Relaxed structures: Immm V3B4(001) on Fm-3m CaF2(110)

9 cells of V3B4(001) on 4 of CaF2(110), with [3-10] along [1-1-1]; the film is strained by +3.7% and −0.4% in the plane and −0.5% along its normal. The learned potential PET-MAD placed the film on the substrate, for up to three pairs of terminations. DFT then relaxed up to 6 Å on each side of the interface, with the rest of the substrate held and the rest of the film rigid, and the same atoms of each slab alone.

The interface (72 B, 40 Ca, 80 F and 54 V atoms), relaxed in r2SCAN+rVV10:
246
Lattice="7.6747 5.4269 0 -7.6747 5.4269 0 0 0 44.8" pbc="T T F"
F 0.003 1.426 6.973
F -3.834 4 6.981
F 0.003 4 6.981
F 3.841 4 6.981
F -3.835 6.853 6.973
F 0.003 6.853 6.973
F 3.84 6.853 6.973
F 0.003 9.427 6.981
Ca -1.916 2.713 7.16
Ca 1.922 2.713 7.16
Ca -1.916 8.14 7.16
Ca 1.921 8.14 7.16
Ca 0.001 0 8.832
Ca -3.836 5.427 8.832
Ca 0.001 5.427 8.832
Ca 3.839 5.427 8.832
F -5.754 4.078 8.937
F -1.916 4.078 8.937
F 1.921 4.078 8.937
F 5.758 4.078 8.937
F -5.754 6.775 8.935
F -1.917 6.775 8.935
F 1.921 6.775 8.935
F 5.758 6.775 8.935
F 0.001 1.355 10.818
F -3.836 4.071 10.819
F 0.001 4.071 10.819
F 3.839 4.071 10.819
F -3.836 6.782 10.818
F 0.001 6.782 10.818
F 3.839 6.782 10.818
F 0.001 9.498 10.819
Ca -1.918 2.713 10.854
Ca 1.919 2.713 10.854
Ca -1.918 8.14 10.854
Ca 1.919 8.14 10.854
Ca 0 0 12.748
F -1.919 1.357 12.748
F 1.919 1.357 12.748
F -5.756 4.07 12.748
F -1.919 4.07 12.748
F 1.919 4.07 12.748
F 5.756 4.07 12.748
Ca -3.837 5.427 12.748
Ca 0 5.427 12.748
Ca 3.837 5.427 12.748
F -1.919 6.784 12.748
F 1.919 6.784 12.748
F 0 1.357 14.667
Ca -1.919 2.713 14.667
Ca 1.919 2.713 14.667
F -3.837 4.07 14.667
F 0 4.07 14.667
F 3.837 4.07 14.667
F -3.837 6.784 14.667
F 0 6.784 14.667
F 3.837 6.784 14.667
Ca -1.919 8.14 14.667
Ca 1.919 8.14 14.667
F 0 9.497 14.667
Ca 0 0 16.586
F -1.919 1.357 16.586
F 1.919 1.357 16.586
F -5.756 4.07 16.586
F -1.919 4.07 16.586
F 1.919 4.07 16.586
F 5.756 4.07 16.586
Ca -3.837 5.427 16.586
Ca 0 5.427 16.586
Ca 3.837 5.427 16.586
F -1.919 6.784 16.586
F 1.919 6.784 16.586
F 0 1.357 18.504
Ca -1.919 2.713 18.504
Ca 1.919 2.713 18.504
F -3.837 4.07 18.504
F 0 4.07 18.504
F 3.837 4.07 18.504
F -3.837 6.784 18.504
F 0 6.784 18.504
F 3.837 6.784 18.504
Ca -1.919 8.14 18.504
Ca 1.919 8.14 18.504
F 0 9.497 18.504
F 1.92 4.051 20.439
Ca -3.837 5.415 20.418
Ca 0.02 5.418 20.419
Ca 3.832 5.407 20.402
F -5.736 6.776 20.43
F -1.857 6.785 20.438
F 1.975 6.792 20.437
F -1.894 9.486 20.411
F 1.906 9.482 20.425
Ca -0.002 10.85 20.381
F -1.969 4.044 20.45
F 5.694 6.782 20.463
F 0.014 1.313 22.235
F -0.066 3.938 22.208
F 3.884 4.051 22.22
F -3.718 6.842 22.227
F 0.126 6.695 22.335
F -0.009 9.509 22.295
Ca -1.985 2.672 22.376
Ca 1.956 2.667 22.389
F -3.935 4.126 22.388
Ca -1.82 8.146 22.376
Ca 1.893 8.152 22.376
F 3.792 6.767 22.555
Ca -7.374 5.508 24.136
F 1.849 4.139 24.228
Ca 3.763 5.135 24.222
Ca -3.373 5.903 24.246
Ca -0.199 4.799 24.262
F -5.444 6.438 24.327
F -2.282 3.962 24.358
F 5.886 5.241 24.427
F -1.287 6.731 24.421
F -0.183 2.374 24.523
F -3.341 8.31 24.496
F 1.143 8.852 24.497
V -0.049 2.334 26.524
V -2.634 4.07 26.531
V 5.904 5.332 26.529
V -0.917 6.585 26.532
V -3.468 8.338 26.539
V 0.821 8.933 26.505
V 1.671 4.733 26.551
V -5.187 5.971 26.56
V 3.345 7.167 26.601
B -0.491 4.448 27.035
B -7.312 5.632 27.048
B -3.039 6.224 27.04
B -2.177 1.993 27.113
B 2.077 2.627 27.121
B -4.756 3.847 27.108
B 3.799 5.027 27.053
B 1.217 6.84 27.123
B -1.337 8.669 27.113
B 1.219 1.407 28.025
B -1.332 3.231 28.009
B 2.935 3.839 28.025
B -3.892 5.04 28.017
B 0.359 5.634 28.016
B 4.64 6.221 28.03
B -2.191 7.435 28.014
B 2.06 8.063 28.034
B -0.477 9.867 28.011
V -0.897 1.111 28.92
V -3.471 2.913 28.928
V 0.792 3.535 28.912
V 5.058 4.127 28.923
V -6.033 4.736 28.921
V -1.766 5.33 28.901
V 2.505 5.938 28.924
V -4.317 7.141 28.922
V -0.059 7.75 28.924
B 1.221 1.415 29.762
B -1.334 3.225 29.754
B 2.93 3.829 29.763
B -3.893 5.033 29.76
B 0.364 5.635 29.76
B 4.637 6.234 29.766
B -2.188 7.441 29.757
B 2.073 8.05 29.768
B -0.482 9.86 29.757
B -2.185 2.017 30.695
B 2.075 2.622 30.695
B -4.748 3.829 30.698
B -0.486 4.43 30.696
B 3.781 5.032 30.702
B -7.304 5.635 30.698
B -3.039 6.237 30.697
B 1.221 6.841 30.698
B -1.336 8.65 30.693
V -0.056 2.319 31.335
V -2.615 4.128 31.335
V 1.649 4.731 31.335
V 5.913 5.334 31.335
V -5.173 5.937 31.335
V -0.909 6.54 31.335
V 3.355 7.143 31.335
V -3.467 8.349 31.335
V 0.796 8.952 31.335
V -2.19 2.017 32.992
V 2.074 2.62 32.992
V -4.748 3.826 32.992
V -0.484 4.429 32.992
V 3.78 5.032 32.992
V -7.306 5.635 32.992
V -3.042 6.238 32.992
V 1.221 6.841 32.992
V -1.337 8.65 32.992
B -0.057 2.318 33.633
B -2.615 4.127 33.633
B 1.648 4.73 33.633
B 5.912 5.333 33.633
B -5.174 5.936 33.633
B -0.91 6.539 33.633
B 3.354 7.142 33.633
B -3.468 8.348 33.633
B 0.796 8.951 33.633
B -0.911 1.112 34.566
B -3.469 2.921 34.566
B 0.795 3.524 34.566
B 5.059 4.127 34.566
B -6.027 4.73 34.566
B -1.763 5.333 34.566
B 2.5 5.936 34.566
B -4.322 7.142 34.566
B -0.058 7.745 34.566
V 1.223 1.413 35.398
V -1.336 3.222 35.398
V 2.928 3.825 35.398
V -3.894 5.031 35.398
V 0.37 5.634 35.398
V 4.634 6.237 35.398
V -2.188 7.443 35.398
V 2.075 8.046 35.398
V -0.483 9.855 35.398
B -0.91 1.113 36.287
B -3.468 2.922 36.287
B 0.796 3.525 36.287
B 5.06 4.128 36.287
B -6.026 4.731 36.287
B -1.762 5.334 36.287
B 2.501 5.937 36.287
B -4.321 7.143 36.287
B -0.057 7.746 36.287
B -0.056 2.319 37.26
B -2.615 4.128 37.26
B 1.649 4.731 37.26
B 5.913 5.334 37.26
B -5.173 5.937 37.26
B -0.909 6.54 37.26
B 3.355 7.143 37.26
B -3.467 8.349 37.26
B 0.796 8.952 37.26
V -2.189 2.019 37.74
V 2.075 2.622 37.74
V -4.747 3.828 37.74
V -0.483 4.431 37.74
V 3.78 5.034 37.74
V -7.305 5.637 37.74
V -3.042 6.24 37.74
V 1.222 6.843 37.74
V -1.336 8.652 37.74

The strained slab of Immm V3B4(001) alone (72 B and 54 V atoms), relaxed in r2SCAN+rVV10:
126
Lattice="7.6747 5.4269 0 -7.6747 5.4269 0 0 0 25.6" pbc="T T F"
V -0.027 2.278 7.185
V -2.585 4.087 7.185
V 1.679 4.69 7.185
V 5.942 5.293 7.185
V -5.143 5.896 7.185
V -0.879 6.499 7.185
V 3.384 7.102 7.185
V -3.438 8.308 7.185
V 0.826 8.911 7.185
B -2.159 1.977 7.719
B 2.105 2.58 7.719
B -4.717 3.786 7.719
B -0.453 4.389 7.719
B 3.811 4.992 7.719
B -7.275 5.595 7.719
B -3.011 6.198 7.719
B 1.252 6.801 7.719
B -1.306 8.61 7.719
B 1.252 1.374 8.652
B -1.306 3.183 8.652
B 2.958 3.786 8.652
B -3.864 4.992 8.652
B 0.4 5.595 8.652
B 4.663 6.198 8.652
B -2.159 7.404 8.652
B 2.105 8.007 8.652
B -0.453 9.816 8.652
V -0.88 1.072 9.552
V -3.438 2.881 9.552
V 0.826 3.484 9.552
V 5.09 4.087 9.552
V -5.996 4.69 9.552
V -1.732 5.293 9.552
V 2.531 5.896 9.552
V -4.291 7.102 9.552
V -0.027 7.705 9.552
B 1.252 1.374 10.394
B -1.306 3.183 10.394
B 2.958 3.786 10.394
B -3.864 4.992 10.394
B 0.4 5.595 10.394
B 4.663 6.198 10.394
B -2.159 7.404 10.394
B 2.105 8.007 10.394
B -0.453 9.816 10.394
B -2.159 1.977 11.329
B 2.105 2.58 11.329
B -4.717 3.786 11.329
B -0.453 4.389 11.329
B 3.811 4.992 11.329
B -7.275 5.595 11.329
B -3.011 6.198 11.329
B 1.252 6.801 11.329
B -1.306 8.61 11.329
V -0.027 2.279 11.969
V -2.585 4.087 11.969
V 1.679 4.69 11.969
V 5.942 5.293 11.969
V -5.143 5.896 11.969
V -0.88 6.499 11.969
V 3.384 7.102 11.969
V -3.438 8.308 11.969
V 0.826 8.911 11.969
V -2.16 1.977 13.625
V 2.104 2.579 13.625
V -4.718 3.785 13.625
V -0.454 4.388 13.625
V 3.809 4.991 13.625
V -7.276 5.594 13.625
V -3.013 6.197 13.625
V 1.251 6.8 13.625
V -1.307 8.609 13.625
B -0.027 2.277 14.267
B -2.586 4.086 14.267
B 1.678 4.689 14.267
B 5.942 5.292 14.267
B -5.144 5.895 14.267
B -0.88 6.498 14.267
B 3.384 7.101 14.267
B -3.438 8.307 14.267
B 0.825 8.91 14.267
B -0.881 1.071 15.199
B -3.439 2.88 15.199
B 0.825 3.483 15.199
B 5.088 4.086 15.199
B -5.997 4.689 15.199
B -1.734 5.292 15.199
B 2.53 5.895 15.199
B -4.292 7.101 15.199
B -0.028 7.704 15.199
V 1.252 1.373 16.032
V -1.306 3.182 16.032
V 2.958 3.785 16.032
V -3.864 4.991 16.032
V 0.4 5.594 16.032
V 4.663 6.197 16.032
V -2.159 7.402 16.032
V 2.105 8.005 16.032
V -0.453 9.815 16.032
B -0.88 1.072 16.921
B -3.438 2.881 16.921
B 0.826 3.484 16.921
B 5.089 4.087 16.921
B -5.996 4.69 16.921
B -1.733 5.293 16.921
B 2.531 5.896 16.921
B -4.291 7.102 16.921
B -0.027 7.705 16.921
B -0.027 2.278 17.894
B -2.585 4.087 17.894
B 1.679 4.69 17.894
B 5.943 5.293 17.894
B -5.143 5.896 17.894
B -0.879 6.499 17.894
B 3.384 7.102 17.894
B -3.437 8.308 17.894
B 0.826 8.911 17.894
V -2.159 1.978 18.374
V 2.104 2.581 18.374
V -4.717 3.787 18.374
V -0.454 4.39 18.374
V 3.81 4.993 18.374
V -7.276 5.596 18.374
V -3.012 6.199 18.374
V 1.252 6.802 18.374
V -1.306 8.611 18.374
